Relaxed structures: amorphous Ni43Fe30B20Ga7

A learned potential made each cell by melting and quenching, and DFT then relaxed it at 0 K.

A cell of the glass, with its volume free (B19Fe29Ga7Ni42), relaxed in r2SCAN:
97
Lattice="10.0102 0 0 0 10.0102 0 0 0 10.0102" pbc="T T T"
B 4.918 4.025 0.012
Fe 3.074 2.136 0.145
Fe 8.39 3.868 0.108
Ni 3.399 7.874 0.071
Ni 0.713 8.019 0.239
Ni 7.621 6.513 0.34
B 6.423 2.992 0.39
Ni 0.526 1.936 0.53
Ni 5.9 1.148 1.033
Ni 3.59 5.223 0.953
Ni 5.733 8.412 1.143
Fe 8.569 1.053 1.289
Ni 6.247 4.874 1.263
Fe 1.383 5.912 1.512
B 9.382 6.828 1.494
Ni 8.313 8.591 1.595
Ni 3.692 9.729 1.628
Ni 4.69 3.087 1.82
Ni 9.913 4.014 1.819
Ni 1.287 0.08 1.879
B 8.028 4.642 2.131
Ni 7.246 2.755 2.313
Fe 2.25 3.616 2.301
Ga 2.758 7.643 2.464
Ni 5.06 6.613 2.601
Ni 0.401 8.084 2.683
B 4.139 4.797 2.792
B 9.457 9.877 2.812
Ni 6.712 0.139 2.941
Ni 7.847 6.442 2.884
B 6.763 8.079 2.862
Ga 3.057 1.461 2.96
Fe 0.428 2.047 3.047
B 5.57 1.874 3.142
Ni 0.042 5.819 3.463
Fe 6.273 4.612 3.599
Ga 4.821 8.905 3.604
Ni 8.664 3.907 3.928
B 0.82 3.976 3.918
Ni 2.418 5.394 3.907
Fe 8.455 1.314 4.015
Ni 8.417 8.632 4.093
Fe 4.217 3.348 4.227
Ni 2.637 9.383 4.153
B 4.565 5.583 4.361
Fe 0.497 0.175 4.679
Ni 6.235 7.091 4.705
Fe 6.581 2.462 4.931
Fe 1.046 7.529 4.86
Ni 2.104 2.537 5.036
Ni 3.666 7.231 4.992
Fe 4.491 1.109 5.076
Ga 6.76 9.732 5.302
Ga 8.76 6.657 5.384
B 5.431 4.473 5.503
Fe 9.76 2.802 5.649
B 2.522 0.627 5.683
Ni 7.352 4.81 5.782
Fe 0.763 4.958 5.859
Ni 3.458 4.956 6.048
B 2.196 6.495 6.123
Fe 4.467 9.068 6.322
Ni 8.458 0.956 6.487
Ni 9.598 8.832 6.485
Fe 2.024 8.825 6.627
Ni 4.775 2.999 6.704
Ni 7.294 7.909 6.832
Ni 0.937 1.08 6.892
Fe 5.567 6.075 6.961
Ga 7.482 2.976 7.162
Fe 6.027 0.706 7.385
Fe 2.018 3.383 7.372
Ni 0.681 6.845 7.482
Fe 3.308 1.155 7.551
Ni 3.469 6.994 7.568
B 8.191 9.493 7.721
Fe 8.531 5.513 7.754
B 0.574 4.846 8.053
Ni 9.693 2.934 8.228
B 3.412 8.939 8.226
Fe 3.833 4.574 8.415
Ni 5.476 8.28 8.404
B 6.961 6.772 8.481
B 1.906 8.025 8.643
B 1.381 1.855 8.713
Fe 6.525 4.575 8.714
Ni 8.78 7.907 8.773
Ni 9.622 0.325 8.864
Fe 5.15 2.31 8.916
Ni 7.571 1.781 9.147
Ni 2.094 6.027 9.198
Fe 4.573 0.079 9.51
Fe 2.013 10.008 9.466
Fe 5.184 6.321 9.653
Ga 7.182 9.503 9.709
Fe 1.483 3.891 9.787
Ni 9.803 5.742 9.765

A cell of the glass, with its volume free (B21Fe31Ga7Ni44), relaxed in r2SCAN:
103
Lattice="10.1728 0 0 0 10.1728 0 0 0 10.1728" pbc="T T T"
B 6.267 5.186 0.006
Fe 4.157 5.605 0.041
Ni 8.19 6.252 0.017
Fe 5.734 2.388 0.133
B 2.875 9.058 0.196
Ni 7.439 8.48 0.476
B 5.431 0.378 0.695
B 2.31 2.163 0.796
Fe 9.584 9.933 0.759
Ni 9.87 4.799 1.014
Ni 7.331 0.716 1.179
Ni 1.688 6.326 1.159
Ni 3.504 0.435 1.372
Ni 8.985 2.466 1.361
Fe 3.827 3.376 1.519
B 8.091 4.145 1.64
Fe 6.042 6.798 1.563
Fe 9.622 7.669 1.654
Ni 3.71 7.782 1.768
Ni 0.854 1.261 1.929
Fe 6.038 4.379 1.853
Ni 1.572 9.031 1.965
B 8.03 9.281 2.145
Ni 5.432 1.711 2.331
Fe 1.463 3.718 2.323
Fe 5.749 9.319 2.361
Ni 3.965 5.533 2.594
Ni 8.205 5.837 2.628
B 0.344 5.718 2.663
B 9.175 1.751 3.154
Ni 7.37 2.98 3.218
Ni 2.963 1.891 3.254
B 1.686 0.247 3.414
B 5.024 7.538 3.392
Fe 9.603 9.76 3.444
Fe 9.558 3.951 3.545
Ga 2.24 7.016 3.467
Fe 7.355 0.643 3.558
B 3.067 4.029 3.605
Fe 7.511 8.103 3.741
Fe 3.545 9.237 3.763
Ni 6.044 5.921 3.948
Ni 4.953 3.548 3.966
Ni 9.902 7.108 3.983
Ni 0.698 1.948 4.22
Ga 4.85 1.078 4.499
Fe 1.239 5.107 4.591
B 7.972 6.294 4.566
Fe 1.262 8.813 4.761
Ni 3.677 5.45 5.032
Ni 8.653 1.931 5.144
Ni 7.776 4.371 5.148
B 8.329 9.95 5.104
Fe 2.468 0.609 5.339
Ni 2.491 3.225 5.321
Ni 6.345 9.482 5.317
Ni 4.598 7.679 5.358
Ni 6.401 2.3 5.66
Ni 10.163 0.309 5.937
Fe 9.442 5.888 5.969
Ni 8.996 8.33 5.974
B 3.076 8.795 6.011
Ni 10.147 3.615 6.051
Ga 5.662 4.643 6.103
Ni 6.875 6.895 6.116
B 1.162 1.996 6.243
Ni 2.029 6.975 6.253
Ni 4.361 0.152 6.679
B 2.696 5.039 6.743
Fe 4.121 2.643 6.834
Fe 7.806 0.395 7.038
B 0.94 5.295 6.964
Fe 8.058 3.156 7.275
Ga 1.141 9.022 7.332
Fe 4.277 6.305 7.447
Ga 5.632 8.582 7.467
Ni 2.275 1.094 7.678
Ni 9.992 1.854 7.727
Ni 1.777 3.52 7.695
Ga 7.697 5.547 7.865
Fe 6.028 1.961 7.989
Fe 9.977 6.97 7.958
Ni 7.842 8.035 8.201
Ni 3.223 8.56 8.216
B 3.47 4.573 8.367
Ni 5.518 4.281 8.512
Fe 9.881 4.605 8.618
Ni 9.502 9.7 8.574
Ni 2.04 6.126 8.667
Fe 4.192 0.491 9.119
Fe 5.975 6.817 9.08
Ni 6.587 10.099 9.113
Ga 8.284 1.585 9.343
Ni 3.577 2.731 9.27
B 9.22 7.998 9.749
Fe 1.655 0.452 9.837
Ni 7.71 3.869 9.838
Ni 1.098 8.204 9.757
Fe 0.462 2.532 9.867
B 0.156 6.339 9.945
B 3.05 7.358 9.953
Fe 1.992 4.257 10.135
Fe 4.951 8.593 10.167

A cell of the glass, with its volume free (B19Fe29Ga7Ni42), relaxed in r2SCAN:
97
Lattice="10.0149 0 0 0 10.0149 0 0 0 10.0149" pbc="T T T"
Ni 0.782 1.095 0.146
Ni 4.213 9.152 0.123
Fe 7.017 2.536 0.233
B 3.248 7.199 0.216
Fe 7.507 7.633 0.333
Ni 4.291 4.043 0.443
Fe 2.474 2.629 0.48
B 2.622 0.373 0.696
B 9.662 7.946 0.838
Ni 1.298 6.78 0.86
Ni 5.173 6.978 0.892
Ni 9.498 3.319 1.086
Ni 6.449 4.893 1.099
B 7.376 9.805 1.236
B 5.853 0.737 1.254
Ga 8.836 5.624 1.268
Ni 8.86 1.07 1.623
Ni 3.381 5.749 1.726
Ga 1.36 4.564 1.82
Fe 0.76 9.474 1.89
Fe 2.922 8.436 2.011
Ni 3.97 0.769 2.121
Ni 5.538 2.647 2.09
Fe 5.833 8.828 2.148
Ni 1.089 2.004 2.419
B 0.215 7.483 2.429
Ni 8.454 8.616 2.508
Ni 3.186 3.298 2.676
Ni 7.715 3.876 2.806
Fe 6.832 6.533 2.939
B 9.16 2.501 2.966
Fe 6.886 0.907 3.125
Fe 5.219 4.644 3.342
Ni 1.733 6.546 3.302
Ga 4.279 7.101 3.471
Ni 9.164 6.213 3.569
Ga 2.343 0.134 3.782
Fe 9.752 0.68 3.912
B 6.37 2.967 4.034
Fe 0.136 3.999 4.04
Ni 4.643 9.539 4.228
Fe 4.366 2.111 4.316
Fe 0.263 8.303 4.352
Ga 6.89 8.682 4.451
Ga 2.803 4.662 4.56
Ni 1.894 2.282 4.744
Ni 8.189 2.44 4.734
Fe 7.641 4.889 5.019
Fe 5.621 6.194 5.223
Ni 6.248 1.224 5.375
Ni 0.813 6.128 5.402
Fe 2.646 8.067 5.464
Ni 8.252 7.169 5.638
Ni 8.635 9.713 5.713
Ni 1.137 0.041 5.82
Ni 5.657 3.671 5.85
B 9.21 3.745 5.917
Fe 3.544 0.446 6.23
Ni 1.17 3.995 6.437
Ni 9.768 1.914 6.464
Ni 3.064 5.95 6.535
B 1.777 1.741 6.65
B 6.546 7.553 6.602
Fe 3.469 3.014 6.665
Fe 5.771 9.385 6.657
Fe 0.253 7.902 6.843
B 4.78 5.092 6.959
B 4.873 6.964 7.003
Ni 7.638 3.255 7.142
Ni 9.169 5.4 7.096
B 1.118 5.766 7.374
B 1.878 9.054 7.443
Ga 7.686 0.904 7.503
Fe 6.769 5.761 7.457
Ni 5.293 1.737 7.615
B 9.523 3.555 7.788
Ni 3.675 8.395 7.786
Ni 8.026 8.457 7.798
Ni 0.186 0.101 7.991
B 4.788 9.953 8.344
Ni 1.258 2.56 8.358
Fe 2.812 0.754 8.498
Ni 2.711 4.499 8.495
Fe 5.638 3.915 8.562
Ni 2.028 6.905 8.578
B 3.689 2.83 8.726
Fe 5.883 7.877 8.659
Ni 4.368 6.084 8.819
Fe 9.548 6.957 9.019
Ni 8.983 2.136 9.051
Ni 8.059 4.612 9.234
Fe 0.515 4.736 9.287
Ni 6.525 0.061 9.44
B 6.318 5.932 9.489
Fe 1.533 8.891 9.635
Fe 8.93 9.538 9.834
Fe 4.615 1.579 9.929

A cell of the glass, with its volume free (B21Fe31Ga7Ni44), relaxed in r2SCAN:
103
Lattice="10.1629 0 0 0 10.1629 0 0 0 10.1629" pbc="T T T"
Fe 2.874 4.375 0.164
Ni 2.051 6.797 0.228
Fe 8.866 8.073 0.186
Ni 3.588 8.825 0.451
B 3.987 6.41 0.629
Ni 2.194 1.931 0.655
Fe 6.346 2.418 0.774
B 0.851 5.089 1.032
Fe 5.863 9.421 1.01
Fe 8.247 0.084 1.123
Ni 0.853 8.971 1.07
Ni 9.062 4.298 1.194
B 4.536 3.28 1.329
Ni 4.276 1.198 1.538
B 1.312 3.547 1.748
Fe 6.685 4.734 1.919
Fe 10.068 6.726 1.941
Fe 7.395 7.328 1.947
Ni 0.153 1.911 2.071
Ni 4.936 7.405 2.228
B 9.244 8.671 2.24
Ni 4.405 5.067 2.251
Ga 2.56 7.758 2.392
Ga 8.049 2.541 2.537
Ni 2.114 5.408 2.494
Ni 3.031 3.101 2.637
Ga 2.02 0.385 2.689
Ni 6.444 0.829 2.661
Ni 4.46 9.645 3.035
Fe 5.444 2.894 3.259
Ni 0.237 4.198 3.329
Fe 8.469 5.544 3.332
Ni 0.645 8.593 3.549
Ni 8.845 0.061 3.551
Fe 6.698 8.885 3.591
Ni 6.224 6.367 4.012
B 5.025 4.733 4.213
Ni 1.569 2.404 4.263
Ni 3.694 6.372 4.281
Fe 8.67 7.653 4.294
B 4.889 8.017 4.312
Ga 3.749 1.486 4.538
Fe 9.394 2.331 4.454
Ga 0.979 6.165 4.525
Ni 2.924 8.81 4.535
Ni 7.069 4.078 4.55
Ni 7.101 1.337 4.933
B 9.139 4.447 4.984
Ni 1.13 0.283 5.112
Fe 3.159 4.06 5.089
B 9.771 9.237 5.171
B 7.9 9.455 5.271
Fe 5.261 9.891 5.426
Ni 5.368 2.989 5.849
Ni 0.65 3.994 5.921
B 0.507 1.969 6.024
Fe 6.541 7.788 5.957
Ni 8.079 5.78 6.1
Fe 1.214 8.093 6.117
Fe 5.115 5.54 6.245
Ni 9.09 0.668 6.271
Fe 8.33 3.087 6.401
Fe 4.08 7.751 6.365
Ni 2.516 5.918 6.497
B 6.748 4.312 6.595
Ga 3.03 9.951 6.623
Ni 2.331 2.137 6.811
Fe 8.998 8.253 6.798
B 6.678 1.728 6.874
Ni 0.139 6.112 7.071
Fe 6.947 9.915 7.067
Fe 4.693 1.324 7.565
Ni 0.855 10.082 7.571
Ni 3.914 3.89 7.667
B 5.406 7.182 7.823
B 8.141 1.659 7.947
Ni 10.152 2.214 7.934
Ni 1.559 4.367 8.107
Fe 6.596 5.572 8.195
B 8.744 6.567 8.255
Ni 2.615 8.27 8.316
Fe 6.471 3.172 8.353
Fe 8.803 4.34 8.358
B 1.718 6.413 8.372
Ni 7.26 7.848 8.361
Ni 5.005 9.085 8.432
Ni 3.839 6.191 8.641
Ni 0.333 8.017 8.697
Ni 8.756 9.996 8.661
B 2.461 2.699 8.77
Fe 2.727 0.495 8.984
Fe 6.518 0.885 9.147
Fe 4.34 2.443 9.622
Ni 0.046 5.815 9.559
B 7.228 9.216 9.695
B 4.595 0.364 9.86
Ni 8.528 2.281 9.859
Fe 0.561 3.346 9.937
Ga 0.315 0.709 9.975
B 7.405 4.036 10.058
Fe 5.317 4.711 10.056
Ni 7.785 5.99 10.148
Ni 5.647 7.245 10.05
